Relaxed structures from a DFT study of interstitial N in SiC (P63mc); 4H polytype

They can include metastable forms, forms that only their symmetry keeps from distorting, and reference structures, such as a clean host or a free molecule. Many lattices were held, and may come from another functional. Learned potentials proposed many of the starting structures, and made any amorphous part.

A supercell with the defect (48 C, 1 N and 48 Si atoms, charge +1), relaxed in r2SCAN:
97
Lattice="9.2337 5.3311 0 -9.2337 5.3311 0 0 5.3311 10.0772" pbc="T T T"
Si -4.595 2.661 0
Si 1.528 2.668 0.003
Si -6.154 5.312 0.008
Si 3.076 5.319 0.005
Si -4.663 7.95 0.005
Si -1.542 7.967 0.005
Si 1.579 7.97 0.007
Si 5.997 5.131 0.106
Si 0.158 10.507 0.151
C -1.531 2.634 1.818
C 1.539 2.661 1.889
C -6.152 5.319 1.899
C -3.077 5.33 1.882
C 0.005 5.332 1.883
C 3.078 5.32 1.896
C -4.628 7.982 1.896
C -1.537 7.991 1.891
C 1.553 7.986 1.898
C 4.623 7.99 1.885
C 6.129 5.294 1.956
C 0.047 10.623 1.988
Si 0.015 1.771 2.518
Si -4.61 4.437 2.519
Si -1.535 4.439 2.499
Si 1.538 4.439 2.522
Si -6.159 7.095 2.531
Si -3.082 7.102 2.52
Si 0.01 7.104 2.52
Si 3.087 7.095 2.527
Si 6.153 7.101 2.505
Si -1.534 9.758 2.541
Si 4.585 4.414 2.565
Si 1.582 9.744 2.579
C -1.537 4.437 4.391
C 1.539 4.446 4.413
C -6.158 7.105 4.422
C -3.077 7.112 4.408
C 0.003 7.114 4.407
C 3.083 7.104 4.418
C 6.161 7.117 4.399
C -4.626 9.767 4.442
C -1.538 9.801 4.405
C 4.617 9.774 4.409
C 0.001 12.45 4.407
C 1.556 9.765 4.453
Si -3.081 5.327 5.013
Si 0.001 5.332 5.018
Si -7.695 8.004 5.038
Si -4.62 7.991 5.049
Si -1.537 8.035 4.98
Si 4.618 8.001 5.032
Si 7.696 8.001 5.033
Si -3.083 10.677 5.033
Si 0.008 10.676 5.035
Si 3.07 5.334 5.052
Si 1.545 7.989 5.051
Si 3.087 10.664 5.055
C -1.539 8.099 6.831
C -0.027 5.351 6.919
C -4.616 7.999 6.938
C 1.536 7.998 6.939
C 4.611 8.009 6.919
C -6.174 10.672 6.938
C -3.089 10.695 6.918
C 0.008 10.695 6.918
C 3.088 10.673 6.94
C 6.162 10.668 6.914
C -1.54 13.339 6.925
C 1.537 13.348 6.925
Si -1.561 6.338 7.342
Si -3.091 8.926 7.528
Si 0.013 8.926 7.528
Si 6.152 8.883 7.548
Si 1.513 6.225 7.569
Si -6.158 8.894 7.559
Si 3.076 8.893 7.558
Si -4.634 11.567 7.551
Si -1.54 11.566 7.55
Si 1.548 11.573 7.552
Si 4.632 11.555 7.566
Si -0.008 14.229 7.551
N -1.579 6.772 9.024
C 6.114 8.78 9.446
C -3.103 8.959 9.431
C 0.045 8.969 9.43
C -4.652 11.542 9.448
C -1.536 11.55 9.448
C 1.568 11.561 9.449
C 1.513 6.206 9.474
C -6.144 8.875 9.455
C 3.068 8.877 9.454
C 4.644 11.528 9.468
C 0.019 14.154 9.454
C 7.692 11.044 9.817
Si -1.519 8.228 10.018
Si -3.097 10.704 10.072
Si 0.028 10.71 10.073

A supercell with the defect (48 C, 1 N and 48 Si atoms, charge +1), relaxed in HSE06:
97
Lattice="9.2337 5.3311 0 -9.2337 5.3311 0 0 5.3311 10.0772" pbc="T T T"
Si -4.596 2.662 -0.001
Si 1.53 2.669 0.003
Si -6.154 5.313 0.008
Si 3.076 5.319 0.005
Si -4.662 7.949 0.005
Si -1.542 7.968 0.005
Si 1.578 7.971 0.006
Si 5.993 5.13 0.107
Si 0.162 10.507 0.153
C -1.531 2.633 1.818
C 1.54 2.661 1.889
C -6.152 5.319 1.899
C -3.077 5.329 1.882
C 0.005 5.332 1.883
C 3.079 5.32 1.896
C -4.627 7.983 1.897
C -1.537 7.991 1.892
C 1.553 7.986 1.898
C 4.623 7.99 1.885
C 6.129 5.294 1.955
C 0.048 10.624 1.988
Si 0.015 1.771 2.519
Si -4.61 4.437 2.519
Si -1.535 4.438 2.499
Si 1.538 4.439 2.521
Si -6.159 7.095 2.531
Si -3.082 7.102 2.52
Si 0.009 7.104 2.521
Si 3.087 7.095 2.527
Si 6.152 7.1 2.506
Si -1.534 9.758 2.54
Si 4.586 4.414 2.566
Si 1.582 9.743 2.58
C -1.537 4.437 4.391
C 1.54 4.445 4.412
C -6.158 7.105 4.423
C -3.077 7.112 4.409
C 0.003 7.114 4.408
C 3.083 7.104 4.418
C 6.161 7.117 4.399
C -4.627 9.766 4.443
C -1.538 9.801 4.404
C 4.617 9.774 4.409
C 0.001 12.45 4.407
C 1.556 9.764 4.454
Si -3.081 5.327 5.012
Si 0 5.332 5.016
Si -7.695 8.004 5.038
Si -4.62 7.99 5.049
Si -1.537 8.036 4.98
Si 4.618 8 5.032
Si 7.696 8 5.033
Si -3.083 10.677 5.033
Si 0.008 10.676 5.034
Si 3.07 5.334 5.052
Si 1.545 7.989 5.052
Si 3.087 10.664 5.055
C -1.539 8.099 6.832
C -0.027 5.351 6.919
C -4.616 7.999 6.939
C 1.537 7.998 6.939
C 4.611 8.009 6.919
C -6.174 10.672 6.938
C -3.089 10.695 6.918
C 0.008 10.695 6.918
C 3.088 10.673 6.94
C 6.161 10.668 6.913
C -1.54 13.339 6.926
C 1.536 13.348 6.925
Si -1.562 6.338 7.338
Si -3.09 8.925 7.528
Si 0.013 8.926 7.528
Si 6.151 8.882 7.548
Si 1.513 6.225 7.569
Si -6.158 8.894 7.559
Si 3.076 8.893 7.558
Si -4.634 11.567 7.551
Si -1.54 11.566 7.551
Si 1.548 11.573 7.552
Si 4.631 11.554 7.566
Si -0.008 14.229 7.551
N -1.578 6.769 9.024
C 6.115 8.781 9.446
C -3.103 8.958 9.431
C 0.046 8.969 9.43
C -4.651 11.541 9.448
C -1.536 11.551 9.448
C 1.568 11.561 9.449
C 1.514 6.208 9.474
C -6.144 8.875 9.455
C 3.07 8.877 9.454
C 4.643 11.529 9.468
C 0.018 14.157 9.455
C 7.692 11.051 9.815
Si -1.518 8.231 10.019
Si -3.097 10.704 10.072
Si 0.028 10.711 10.073

A supercell with the defect (48 C, 1 N and 48 Si atoms, charge +1), relaxed in PBEsol:
97
Lattice="9.2337 5.3311 0 -9.2337 5.3311 0 0 5.3311 10.0772" pbc="T T T"
Si 1.534 2.67 0.003
Si -6.157 5.309 0.009
Si 3.078 5.32 0.004
Si -4.666 7.941 0.006
Si -1.543 7.968 0.004
Si 1.578 7.977 0.008
Si 5.994 5.114 0.088
Si 0.158 10.521 0.162
C -1.527 2.636 1.821
C 1.542 2.662 1.89
C -6.151 5.318 1.9
C -3.075 5.329 1.883
C 0.006 5.333 1.884
C 3.08 5.32 1.894
C 6.137 5.296 1.946
C -4.627 7.981 1.897
C -1.536 7.991 1.891
C 1.554 7.987 1.898
C 4.625 7.99 1.883
C 0.052 10.624 2
Si 0.017 1.773 2.522
Si -4.609 4.436 2.518
Si -1.532 4.439 2.5
Si 1.539 4.44 2.522
Si -6.159 7.094 2.533
Si -3.08 7.102 2.521
Si 0.011 7.105 2.521
Si 3.089 7.094 2.525
Si 6.157 7.101 2.502
Si -1.531 9.759 2.538
Si 4.588 4.414 2.56
Si 1.587 9.742 2.585
C -1.537 4.437 4.392
C 1.539 4.446 4.413
C -6.158 7.105 4.424
C -3.076 7.111 4.41
C 0.004 7.114 4.408
C 3.083 7.104 4.416
C 6.162 7.116 4.396
C -4.624 9.767 4.44
C -1.538 9.802 4.405
C 4.616 9.773 4.408
C 0.002 12.451 4.409
C 1.558 9.764 4.458
Si -3.082 5.325 5.012
Si -0.001 5.334 5.019
Si -7.694 8.005 5.04
Si -4.619 7.99 5.049
Si -1.536 8.035 4.978
Si 4.618 7.999 5.03
Si 7.697 8 5.034
Si -3.082 10.678 5.033
Si 0.009 10.676 5.035
Si 3.07 5.334 5.051
Si 1.546 7.988 5.053
Si 3.088 10.664 5.057
C -1.538 8.102 6.832
C -0.033 5.354 6.923
C -4.616 7.999 6.938
C 1.537 7.997 6.94
C 4.608 8.006 6.916
C -6.177 10.672 6.937
C -3.09 10.696 6.918
C 0.007 10.696 6.918
C 3.086 10.674 6.941
C 6.154 10.66 6.912
C -1.541 13.338 6.925
C 1.534 13.351 6.926
Si -1.576 6.334 7.337
Si -3.09 8.925 7.529
Si 0.014 8.926 7.529
Si 6.148 8.876 7.546
Si 1.51 6.226 7.57
Si -6.159 8.895 7.559
Si 3.076 8.893 7.557
Si -4.637 11.566 7.551
Si -1.54 11.565 7.551
Si 1.546 11.576 7.552
Si 4.629 11.554 7.566
Si -0.011 14.233 7.553
N -1.617 6.783 9.027
C 6.108 8.759 9.441
C -3.101 8.957 9.431
C 0.057 8.973 9.429
C -4.655 11.534 9.447
C -1.533 11.549 9.447
C 1.569 11.566 9.448
C 1.514 6.211 9.475
C -6.142 8.873 9.454
C 3.071 8.878 9.453
C 4.644 11.526 9.465
C 0.014 14.165 9.455
C 7.688 11.047 9.811
Si -1.506 8.239 10.026
Si -4.592 7.989 10.075
Si -3.095 10.706 10.073
Si 0.032 10.714 10.074

A supercell with the defect (48 C, 1 N and 48 Si atoms, charge +1), relaxed in RPBE:
97
Lattice="9.2337 5.3311 0 -9.2337 5.3311 0 0 5.3311 10.0772" pbc="T T T"
Si 1.533 2.67 0.003
Si -6.157 5.31 0.008
Si 3.078 5.32 0.004
Si -4.666 7.944 0.006
Si -1.542 7.967 0.004
Si 1.579 7.976 0.008
Si 5.993 5.117 0.094
Si 0.161 10.516 0.161
C -1.528 2.635 1.821
C 1.542 2.662 1.89
C -6.151 5.319 1.899
C -3.075 5.329 1.883
C 0.006 5.333 1.884
C 3.079 5.32 1.894
C -4.627 7.982 1.897
C -1.537 7.992 1.891
C 1.554 7.987 1.898
C 4.624 7.99 1.884
C 6.134 5.296 1.951
C 0.051 10.625 1.999
Si 0.016 1.773 2.521
Si -4.609 4.437 2.518
Si -1.533 4.438 2.5
Si 1.539 4.44 2.522
Si -6.159 7.094 2.533
Si -3.081 7.102 2.521
Si 0.01 7.104 2.521
Si 3.089 7.095 2.526
Si 6.156 7.102 2.503
Si -1.532 9.759 2.539
Si 4.587 4.414 2.562
Si 1.586 9.742 2.584
C -1.537 4.437 4.392
C 1.54 4.446 4.413
C -6.158 7.105 4.423
C -3.077 7.111 4.409
C 0.004 7.114 4.407
C 3.083 7.104 4.416
C 6.162 7.117 4.397
C -4.625 9.767 4.441
C -1.538 9.803 4.405
C 4.616 9.774 4.407
C 0.002 12.451 4.409
C 1.557 9.764 4.457
Si -3.081 5.325 5.012
Si 0 5.333 5.019
Si -7.694 8.005 5.039
Si -4.619 7.99 5.049
Si -1.536 8.035 4.977
Si 4.618 8 5.03
Si 7.696 8 5.034
Si -3.083 10.678 5.033
Si 0.009 10.676 5.035
Si 3.07 5.334 5.051
Si 1.546 7.988 5.052
Si 3.088 10.664 5.057
C -1.538 8.103 6.831
C -0.031 5.353 6.922
C -4.616 7.999 6.938
C 1.537 7.997 6.94
C 4.609 8.007 6.916
C -6.176 10.672 6.938
C -3.09 10.696 6.918
C 0.008 10.696 6.919
C 3.086 10.674 6.941
C 6.155 10.661 6.912
C -1.541 13.338 6.925
C 1.535 13.35 6.926
Si -1.573 6.334 7.335
Si -3.09 8.925 7.529
Si 0.014 8.926 7.529
Si 6.149 8.878 7.546
Si 1.511 6.225 7.57
Si -6.159 8.894 7.559
Si 3.076 8.893 7.557
Si -4.637 11.566 7.551
Si -1.54 11.565 7.551
Si 1.547 11.575 7.552
Si 4.63 11.554 7.566
Si -0.01 14.232 7.552
N -1.607 6.778 9.026
C 6.109 8.764 9.441
C -3.103 8.958 9.431
C 0.055 8.972 9.429
C -4.654 11.536 9.446
C -1.534 11.549 9.447
C 1.569 11.565 9.448
C 1.514 6.21 9.474
C -6.142 8.874 9.454
C 3.07 8.878 9.452
C 4.644 11.527 9.465
C 0.015 14.162 9.454
C 7.69 11.042 9.817
Si -1.51 8.238 10.026
Si -4.593 7.99 10.075
Si -3.096 10.706 10.073
Si 0.031 10.714 10.074
